Crystal record: KGaSe3 (Cmc21)

KGaSe3 was modelled from KTlSe3 (Cmc21; itself a constructed crystal) by replacing Tl by Ga.

The geometry is from r2SCAN (our DFT code, 500 eV cutoff) under symmetry constraints. Values from PBEsol (our DFT code), the machine-learned potential PET-OMAD-S and the hybrid B1WC (VASP) follow a separate relaxation.

Computing times, on virtual CPUs of a shared AMD EPYC server
Method | k-points | One run
r2SCAN (our DFT code) | 5×5×4 | 94 s on 1 CPU
PBEsol (our DFT code) | 5×5×4 | 52 s on 1 CPU
TPSS (VASP) | 5×5×4 | not given
B1WC (VASP) | 3×3×3 | not given
HSE06 (VASP) | 3×3×3 | not given
PET-OMAD-S | n/a | under 1 s on 1 CPU
One run is the wall time to compute the 10-atom cell from scratch, at fixed geometry with those k-points, plus any analysis of its bands, orbitals and charges, which differs between methods. Semilocal runs correct the energies, forces and stresses of B1WC (VASP) and HSE06 (VASP) for a coarse k-mesh, and a single run's time leaves them out.

An atom moved by 1.6 Å as the cell relaxed, so its bonds may not be those that it was built with. A machine-learned potential finds that this structure, once disturbed, distorts and gains at least 117 meV per atom. B1WC is a global hybrid on the Wu-Cohen GGA, made for ferroelectric oxides.

Orthorhombic, Cmc21 (No. 36), with a = 8.186 Å, b = 9.896 Å, c = 6.781 Å
K 4a (0, 0.130, 0.983)
Se 4a (0, 0.192, 0.506), 8b (0.181, 0.410, 0.066)
Ga 4a (0, 0.421, 0.373)

K has 7 Se at 3.18 to 3.60 Å; Ga has 5 Se at 2.44 to 2.59 Å.

At 0 K, r2SCAN finds it unstable, with imaginary vibration at the zone centre (down to 137i cm⁻¹).

Property | r2SCAN | PBEsol | PET-OMAD-S | B1WC
Formation energy (eV/atom) | −0.659 | −0.565 | −0.543 | n/a
Volume per atom (Å³) | 27.47 | 26.79 | 26.83 | 26.54

It has no band gap in r2SCAN.